Relaxed structures: amorphous Ga17Sb15Te62Se6

A learned potential made each cell by melting and quenching, and DFT then relaxed it at 0 K.

A cell of the glass, with its volume free (17 Ga, 15 Sb, 6 Se and 62 Te atoms), relaxed in r2SCAN+rVV10:
100
Lattice="14.9398 0 0 0 14.9398 0 0 0 14.9398" pbc="T T T"
Te 8.264 0.017 0.079
Te 2.552 4.071 0.245
Te 2.953 8.571 0.246
Te 8.609 3.377 0.29
Ga 1.333 6.469 0.391
Te 13.972 10.898 0.466
Te 9.925 11.279 0.627
Te 12.711 0.058 0.741
Te 12.54 4.011 0.686
Te 5.35 5.356 1.087
Te 9.887 5.745 1.089
Te 4.668 12.181 1.283
Se 11.76 8.122 2.023
Sb 10.005 13.723 2.026
Sb 0.043 3.341 2.153
Sb 7.233 7.064 2.244
Ga 11.773 2.05 2.272
Te 0.459 9.639 2.674
Sb 3.227 0.054 2.771
Ga 8.282 2.921 2.839
Te 6.696 11.005 2.823
Ga 10.852 10.326 2.877
Te 0.775 5.99 2.987
Te 0.493 14.145 2.978
Te 5.819 2.083 3.174
Ga 13.725 7.686 3.443
Te 12.68 12.192 3.494
Se 9.938 1.451 3.726
Te 7.7 13.311 3.953
Se 13.314 2.686 4.165
Te 5.285 8.175 4.155
Te 8.386 5.174 4.347
Te 2.379 2.273 4.499
Te 4.34 5.671 4.807
Te 4.063 13.213 4.843
Te 9.443 9.44 4.909
Sb 1.493 11.954 5.188
Sb 14.791 0.738 5.334
Te 12.367 6.417 5.325
Te 12.215 13.854 5.703
Te 6.435 1.547 5.821
Te 3.087 9.749 6.317
Te 13.704 10.075 6.298
Sb 9.27 12.088 6.309
Sb 6.522 4.81 6.492
Sb 3.799 0.84 6.696
Se 1.212 6.355 6.955
Te 7.06 7.68 7.105
Ga 0.861 8.777 7.25
Ga 13.834 5.799 7.438
Sb 11.244 8.527 7.414
Te 6.711 11.705 7.455
Te 1.171 13.335 7.647
Te 9.208 0.088 7.688
Te 9.647 4.208 7.689
Te 13.655 3.269 7.81
Sb 13.439 12.386 8.113
Te 3.123 3.284 8.198
Te 9.06 6.731 9.003
Te 10.588 10.947 8.955
Ga 5.385 8.358 9.244
Te 3.724 10.461 9.248
Te 11.474 0.547 9.304
Ga 1.935 6.369 9.331
Te 5.318 0.095 9.357
Te 13.141 7.31 9.604
Ga 7.985 11.096 9.648
Te 1.737 1.367 9.686
Sb 5.837 2.873 9.739
Se 4.305 6.261 9.727
Ga 10.298 2.929 9.912
Te 0.737 8.735 9.883
Ga 7.911 14.797 9.934
Ga 13.739 3.573 10.391
Te 7.357 8.912 10.868
Se 0.811 4.987 11.032
Te 14.652 12.229 11.086
Te 13.95 1.061 11.449
Te 8.258 2.03 11.358
Te 11.59 4.573 11.464
Te 8.52 12.853 11.519
Ga 2.101 3.01 11.664
Sb 3.076 13.832 11.965
Te 4.152 11.135 12.098
Te 4.617 3.31 12.288
Te 7.766 5.592 12.375
Te 3.622 7.476 12.653
Te 12.431 12.375 12.719
Te 10.981 8.79 12.82
Sb 11.666 0.256 13.021
Te 5.141 0.417 13.263
Sb 1.341 10.557 13.421
Te 14.283 6.813 13.734
Te 0.767 2.304 13.764
Ga 5.858 6.691 13.8
Ga 9.127 7.297 13.815
Te 6.535 12.86 14.096
Te 1.785 13.176 14.41
Ga 12.74 8.607 14.74
Te 7.103 8.854 14.738

A cell of the glass, with its volume free (17 Ga, 15 Sb, 6 Se and 62 Te atoms), relaxed in r2SCAN+rVV10:
100
Lattice="14.9304 0 0 0 14.9304 0 0 0 14.9304" pbc="T T T"
Te 2.002 11.763 0.235
Sb 13.999 5.636 0.53
Te 8.011 7.69 0.601
Te 2.111 0.897 0.656
Se 9.334 3.871 0.685
Sb 7.315 10.969 0.814
Te 9.846 0.003 0.92
Se 4.934 6.098 1.071
Te 12.951 2.809 1.388
Te 10.295 11.326 1.501
Te 5.9 1.99 1.61
Ga 2.682 6.671 1.625
Ga 1.101 9.674 1.58
Sb 0.085 13.249 1.841
Te 12.215 7.344 2
Ga 8.559 1.97 2.055
Te 5.967 13.109 2.185
Te 1.148 4.712 2.401
Se 14.007 10.673 2.496
Ga 5.491 4.423 2.708
Te 7.323 9.123 3.149
Te 11.887 13.827 3.209
Te 2.978 8.829 3.283
Sb 3.987 0.974 3.663
Te 7.707 5.502 3.704
Ga 9.554 10.406 3.859
Te 2.17 12.601 4.239
Sb 12.094 1.817 4.261
Te 0.252 1.751 4.393
Te 3.569 3.741 4.362
Te 12.076 4.806 4.518
Te 9.011 1.55 4.618
Ga 14.913 11.168 4.728
Ga 6.401 12.834 4.712
Te 11.578 9.285 5.063
Sb 1.366 7.269 5.246
Te 8.95 12.486 5.463
Ga 0.598 14.33 5.452
Ga 8.2 3.827 5.617
Te 13.23 12.993 5.688
Te 5.56 0.201 5.832
Te 5.742 6.494 5.76
Se 5.494 10.833 5.867
Te 0.195 9.42 6.644
Te 13.939 5.317 6.735
Ga 14.538 2.763 6.795
Te 10.2 5.122 6.866
Te 5.956 3.937 6.976
Se 12.437 1.516 7.146
Ga 7.602 10.945 7.177
Te 3.249 6.974 7.375
Ga 10.734 9.454 7.517
Se 8.456 8.783 7.579
Te 2.147 14.688 7.624
Te 4.174 11.826 8.079
Te 8.78 0.877 8.217
Ga 10.602 2.758 8.202
Te 1.535 2.321 8.477
Te 11.507 11.65 8.853
Te 0.475 12.669 8.879
Te 12.193 7.722 9.079
Sb 2.866 9.498 9.179
Te 7.319 12.441 9.332
Te 0.785 5.472 9.357
Te 8.651 5.853 9.448
Te 4.969 0.794 9.847
Sb 7.219 2.546 9.881
Te 5.427 8.453 10.004
Sb 13.752 9.835 10.143
Te 13.859 14.44 10.349
Ga 9.512 11.605 10.511
Te 10.278 3.783 10.66
Te 4.446 4.7 10.711
Ga 10.303 7.398 10.906
Te 13.671 4.207 11.009
Te 0.884 7.659 11.02
Te 3.368 11.963 11.014
Sb 5.953 10.935 11.792
Te 1.248 0.075 11.856
Te 8.991 9.429 11.897
Te 11.883 1.72 12.347
Ga 4.959 1.258 12.383
Sb 4.664 7.1 12.387
Te 9.864 13.312 12.462
Te 7.572 1.709 12.738
Te 7.446 6.377 12.803
Te 13.125 9.962 12.878
Sb 0.111 12.194 12.866
Te 0.536 4.158 13.083
Te 11.292 6.212 13.06
Te 3.897 3.561 13.157
Te 7.305 13.127 13.464
Te 3.892 14.403 13.95
Sb 14.572 1.34 13.957
Sb 6.768 4.008 14.278
Te 4.872 9.776 14.268
Te 13.181 13.522 14.52
Te 1.135 7.791 14.698
Ga 10.921 2.156 14.787
Sb 10.688 8.499 14.8

A cell of the glass, with its volume free (17 Ga, 15 Sb, 6 Se and 62 Te atoms), relaxed in r2SCAN+rVV10:
100
Lattice="15.0377 0 0 0 15.0377 0 0 0 15.0377" pbc="T T T"
Te 1.426 6.629 0.096
Sb 14.438 9.328 0.212
Te 10.161 0.778 0.318
Ga 3.289 8.472 0.324
Te 5.847 11.645 0.267
Te 13.621 14.73 0.32
Ga 10.04 8.677 0.359
Sb 3.383 1.958 0.52
Sb 13.762 2.468 0.464
Te 4.93 4.777 1.161
Te 7.683 7.681 1.168
Te 9.35 13.375 1.704
Sb 7.445 3.757 2.046
Sb 11.916 12.072 2.079
Ga 6.259 9.931 2.189
Te 5.09 0.006 2.394
Te 13.707 5.433 2.419
Te 10.959 5.718 2.637
Te 4.131 8.576 2.747
Te 10.585 9.679 2.742
Te 1.677 2.24 2.759
Te 14.7 10.004 2.912
Se 1.304 13.194 3.523
Ga 2.762 0.065 3.803
Ga 14.496 7.568 3.791
Te 6.069 2.134 3.958
Te 9.214 1.047 4.077
Te 7.729 10.837 4.106
Te 11.943 0.3 4.452
Te 1.806 6.569 4.457
Te 5.16 12.032 4.573
Te 6.618 5.351 4.669
Te 8.665 7.113 4.81
Te 13.328 3.385 4.911
Te 11 12.723 5.096
Sb 11.156 5.423 5.432
Ga 0.53 13.226 5.759
Te 13.232 7.522 6.085
Te 9.303 2.951 6.178
Te 3.468 0.253 6.338
Sb 6.101 14.262 6.427
Sb 0.411 5.526 6.612
Te 1.761 10.847 6.587
Te 13.165 11.88 6.626
Te 5.283 8.398 6.652
Te 0.012 0.486 6.834
Te 3.438 4.23 6.764
Ga 4.406 10.915 6.846
Sb 11.88 2.036 7.063
Te 9.475 10.078 7.439
Te 9.45 14.189 7.755
Te 8.003 5.959 8.095
Ga 4.123 6.439 8.138
Ga 7.505 8.561 8.173
Te 6.203 1.752 8.302
Te 12.032 4.609 8.53
Te 5.5 12.529 8.634
Sb 12.648 13.912 8.775
Te 1.646 7.091 8.859
Ga 1.328 9.777 8.949
Te 2.307 3.18 9.063
Te 13.784 9.584 9.347
Sb 8.64 11.916 9.425
Te 0.415 14.046 9.459
Sb 8.68 1.148 9.662
Ga 9.909 5.383 9.826
Te 5.804 5.534 9.95
Sb 3.957 1.065 9.998
Te 6.826 9.331 10.577
Se 2.993 9.982 10.638
Se 10.646 7.589 10.677
Te 11.374 12.091 10.682
Te 11.896 0.69 11.639
Te 8.788 3.811 11.564
Te 0.699 1.482 11.692
Te 7.684 14.522 11.712
Te 13.978 5.166 11.827
Ga 8.636 8.075 11.947
Te 14.906 12.52 11.898
Te 3.833 4.744 12.114
Te 14.162 9.066 12.054
Sb 1.153 6.893 12.207
Ga 2.258 11.511 12.285
Te 5.08 2.257 12.361
Ga 12.328 7.11 12.39
Te 3.978 13.492 12.596
Sb 10.215 13.852 12.924
Te 11.787 2.869 13.396
Ga 0.306 14.586 13.41
Te 8.176 5.825 13.474
Se 4.844 8.169 13.454
Se 9.05 9.927 13.491
Ga 5.505 5.831 13.864
Te 1.051 3.156 13.962
Ga 6.766 9.444 14.403
Te 12.51 11.337 14.413
Se 11.708 7.069 14.682
Te 1.939 10.708 14.838
Te 2.526 14.223 14.833
Te 7.616 1.786 14.901

A cell of the glass, with its volume free (17 Ga, 15 Sb, 6 Se and 62 Te atoms), relaxed in r2SCAN+rVV10:
100
Lattice="15.0763 0 0 0 15.0763 0 0 0 15.0763" pbc="T T T"
Se 3.489 2.983 0.096
Sb 2.537 5.774 0.171
Te 14.142 6.192 0.233
Sb 14.472 3.055 0.441
Te 2.327 8.809 0.662
Te 11.008 12.062 0.774
Te 7.897 3.343 0.94
Te 0.446 11.851 0.899
Te 4.006 14.473 1.156
Te 13.734 0.284 1.298
Te 11.256 6.778 1.401
Ga 4.922 12.1 1.686
Se 7.309 12.375 1.651
Sb 7.238 15.053 1.736
Sb 10.875 4.055 2.199
Te 10.172 0.101 2.305
Te 8.853 8.272 2.416
Ga 10.226 10.463 2.751
Te 2.13 5.229 3.011
Sb 14.526 6.204 3.038
Sb 13.378 12.433 3.004
Te 13.394 3.575 3.427
Sb 7.094 4.679 3.409
Te 4.774 7.759 3.366
Te 5.078 2.719 3.512
Te 12.651 9.692 3.646
Te 2.901 0.007 3.672
Se 4.133 11.412 3.888
Sb 6.175 9.818 4.628
Te 9.149 3.275 4.809
Te 9.346 11.749 4.934
Se 6.828 14.47 4.888
Ga 4.579 13.562 4.976
Te 14.461 0.23 5.242
Te 0.913 9.062 5.227
Te 11.473 13.672 5.189
Te 9.687 7.417 5.371
Te 0.172 12.574 5.46
Sb 3.224 7.517 5.822
Ga 10.892 9.72 5.763
Sb 6.082 1.674 5.927
Te 2.847 3.816 6.171
Te 13.795 5.598 6.644
Te 6.364 5.908 6.671
Te 3.458 1.103 7.033
Ga 12.985 12.463 6.989
Ga 8.476 4.426 7.105
Te 4.947 9.403 7.097
Te 11.734 2.268 7.31
Te 4.596 13.358 7.631
Ga 14.098 1.136 7.717
Sb 14.728 8.203 7.7
Ga 0.907 4.623 7.783
Te 11.968 10.324 8.004
Te 10.013 6.33 8.104
Se 9.165 13.878 8.136
Te 4.667 4.499 8.333
Sb 1.857 13.229 8.405
Te 8.129 2.436 8.742
Ga 12.01 4.671 8.676
Te 1.906 6.853 8.804
Ga 10.913 0.239 8.909
Te 1.865 10.517 9.067
Te 13.35 14.058 9.054
Te 0.453 2.579 9.308
Te 8.471 9.716 9.307
Ga 8.801 12.317 9.894
Te 9.852 3.61 10.614
Te 6.487 5.349 10.831
Te 13.196 5.675 10.917
Te 13.727 8.961 10.953
Te 1.949 14.41 11.017
Te 4.369 8.727 11.088
Te 6.472 12.535 11.241
Te 11.111 1.244 11.317
Ga 6.713 9.801 11.294
Te 4.299 1.336 11.448
Sb 10.469 9.319 11.727
Ga 1.56 10.806 11.672
Te 14.11 11.727 11.776
Te 10.505 12.603 11.892
Se 2.453 5.192 12.064
Te 6.544 2.942 12.243
Ga 4.539 6.394 12.194
Te 10.864 6.438 12.227
Ga 2.705 2.897 12.847
Te 0.181 2.026 12.891
Te 3.067 12.538 12.913
Te 0.784 8.634 13.1
Te 8.132 9.066 13.396
Sb 8.219 12.422 13.589
Te 8.102 0.254 14.002
Ga 14.253 10.53 14.111
Te 0.295 14.334 14.334
Te 11.785 3.254 14.521
Ga 5.713 3.817 14.633
Te 11.839 9.628 14.576
Sb 11.11 0.403 14.76
Te 5.331 6.412 14.789
Te 4.501 10.292 14.861

A cell of the glass, with its volume free (17 Ga, 15 Sb, 6 Se and 62 Te atoms), relaxed in r2SCAN+rVV10:
100
Lattice="15.0543 0 0 0 15.0543 0 0 0 15.0543" pbc="T T T"
Te 9.991 4.982 0.142
Te 3.359 8.308 0.287
Te 2.322 12.506 0.576
Te 6.189 11.028 0.699
Ga 11.664 10.184 0.866
Te 6.989 0.255 1.139
Te 11.143 14.923 1.12
Sb 0.597 8.598 1.196
Te 2.075 1.55 1.256
Te 0.16 5.764 1.341
Te 7.577 4.472 1.493
Te 12.379 7.946 1.983
Se 14.736 12.737 1.959
Sb 7.935 12.838 2.052
Sb 13.712 0.496 2.246
Te 8.114 8.916 2.483
Sb 2.871 3.742 2.837
Te 12.826 3.235 2.898
Sb 4.168 9.099 2.97
Te 11.063 11.615 3.048
Ga 5.441 0.017 3.204
Ga 7.332 6.56 3.289
Te 3.064 13.92 3.271
Te 1.44 9.284 3.771
Te 4.821 6.44 4.02
Sb 10.579 8.871 3.977
Te 5.365 2.538 4.14
Sb 13.876 11.933 4.19
Te 9.491 5.714 4.556
Te 1.393 2.157 4.836
Te 6.741 13.221 4.778
Te 9.128 2.59 4.93
Te 13.24 14.692 4.891
Te 9.351 14.766 4.885
Te 4.088 11.887 4.998
Se 0.334 6.025 5.128
Sb 11.933 2.548 5.472
Ga 3.704 2.165 6.178
Ga 1.114 4.251 6.431
Te 13.099 9.036 6.508
Ga 13.844 6.613 6.847
Te 5.776 9.409 6.867
Te 2.495 8.468 7.02
Te 8.556 9.89 7.01
Te 0.806 12.336 6.969
Te 9.861 6.926 7.129
Te 3.767 4.627 7.331
Te 11.862 4.903 7.414
Te 11.481 12.149 7.505
Ga 9.648 14.203 7.471
Ga 0.308 9.848 7.575
Te 3.777 0.123 7.672
Te 14.771 3.103 8.288
Te 13.796 13.59 8.349
Te 11.224 0.963 8.479
Te 7.437 13.239 8.459
Te 7.346 2.337 8.829
Ga 4.044 9.501 8.893
Te 0.383 6.605 9.167
Ga 9.146 9.791 9.593
Ga 3.202 1.198 9.934
Se 7.209 6.072 9.869
Te 3.668 11.865 9.869
Te 3.512 3.903 10.033
Te 10.617 7.671 10.131
Ga 6.975 0.032 10.215
Ga 9.566 1.812 10.247
Te 14.942 9.203 10.183
Sb 13.555 4.815 10.406
Te 10.665 11.895 10.351
Ga 6.184 4.007 10.467
Te 0.584 1.046 10.707
Te 3.678 7.838 11.004
Te 7.175 10.062 11.209
Se 10.765 3.574 11.428
Ga 6.25 7.646 11.403
Te 0.406 12.409 11.407
Te 4.81 0.187 11.674
Se 8.772 0.228 11.894
Sb 12.096 9.531 11.926
Te 12.409 14.88 12.139
Sb 0.467 3.607 12.264
Sb 4.204 10.56 12.306
Sb 8.918 5.522 12.459
Te 6.988 3.318 12.895
Te 12.636 6.678 13.012
Sb 0.02 14.626 13.149
Te 9.32 12.313 13.176
Te 1.511 10.692 13.335
Sb 11.131 2.06 13.71
Te 0.265 6.465 13.67
Se 6.974 7.29 13.73
Te 9.829 9.663 14.026
Ga 11.589 13.325 14.123
Te 3.733 2.233 14.159
Te 13.309 11.369 14.281
Te 4.791 12.926 14.312
Te 13.828 2.801 14.397
Ga 6.059 5.23 14.478
Te 3.517 5.018 14.806

A cell of the glass, with its volume free (17 Ga, 15 Sb, 6 Se and 62 Te atoms), relaxed in r2SCAN+rVV10:
100
Lattice="15.0724 0 0 0 15.0724 0 0 0 15.0724" pbc="T T T"
Ga 14.125 9.158 0.354
Te 11.721 10.296 0.595
Te 4.706 11.584 0.55
Se 8.744 12.906 0.634
Te 1.788 14.389 0.943
Sb 5.53 3.036 1.335
Te 11.041 6.363 1.342
Ga 13.626 6.101 1.443
Sb 7.963 4.725 1.47
Te 6.642 0.475 1.696
Sb 13.043 1.804 1.759
Te 13.068 12.572 1.836
Te 3.302 7.779 2.066
Te 14.799 3.975 2.326
Sb 6.676 9.158 2.373
Te 14.454 8.232 2.859
Ga 8.511 12.425 2.939
Te 9.726 3.104 3.037
Sb 11.561 8.731 3.026
Te 14.853 15.026 2.952
Te 3.864 3.583 3.501
Te 1.672 11.766 3.468
Te 7.136 6.518 3.604
Se 8.83 10.136 3.614
Ga 8.263 0.965 3.732
Ga 4.427 6.105 3.715
Te 5.822 12.848 3.764
Ga 2.843 9.54 3.947
Te 9.979 14.139 4.226
Te 5.321 10.171 4.791
Te 0.859 4.603 5.236
Ga 9.68 4.221 5.474
Te 12.991 1.541 5.646
Te 11.607 5.974 5.64
Te 12.18 10.715 5.561
Te 6.851 1.524 5.928
Te 3.229 0.339 6.03
Ga 1.339 12.123 6.023
Te 7.19 4.372 6.115
Te 1.78 8.357 6.078
Te 4.276 6.881 6.29
Te 6.941 13.534 6.312
Ga 14.329 3.398 6.929
Te 14.622 10.302 6.865
Te 0.768 14.515 6.872
Te 10.68 2.14 6.984
Te 8.722 7.936 6.959
Te 2.7 4.676 7.384
Ga 4.503 13.6 7.433
Te 3.416 11.23 7.454
Sb 11.11 9.165 7.849
Sb 7.121 10.026 8.065
Te 12.409 4.904 8.245
Te 14.36 6.893 8.317
Te 12.368 13.408 8.349
Te 5.143 2.306 8.727
Se 0.815 2.809 8.73
Ga 10.558 0.117 8.857
Te 9.528 11.295 8.913
Se 8.283 14.581 9.151
Ga 7.357 1.602 9.93
Te 9.122 3.601 9.939
Sb 0.86 5.176 9.967
Te 4.377 14.38 9.969
Sb 7.388 6.031 10.093
Te 4.497 4.439 10.344
Te 1.14 12.026 10.315
Te 10.017 7.259 10.535
Te 6.203 8.886 10.561
Ga 12.811 14.005 10.831
Te 2.195 8.353 10.894
Se 11.44 1.021 11.023
Te 13.469 4.459 11.315
Te 0.248 14.41 11.416
Te 12.957 9.214 11.481
Sb 4.182 12.044 11.553
Sb 8.632 9.822 11.761
Ga 0.319 10.009 11.824
Te 7.131 12.381 12.153
Te 2.729 1.517 12.46
Ga 8.532 3.511 12.539
Ga 13.054 6.807 12.469
Te 7.101 1.292 12.571
Sb 9.713 14.648 12.555
Te 11.861 12.47 12.777
Te 7.09 5.702 12.929
Sb 4.792 3.535 13.078
Te 10.566 6.677 13.333
Te 3.419 7.844 13.323
Te 2.607 5.271 13.829
Te 4.042 13.755 13.907
Te 13.916 1.563 14.142
Te 10.586 3.479 14.122
Te 0.836 10.757 14.346
Sb 14.268 13.286 14.343
Se 14.574 6.966 14.396
Te 8.029 9.041 14.529
Ga 7.137 11.497 14.651
Sb 1.523 1.976 14.936
Te 10.257 0.803 15.03
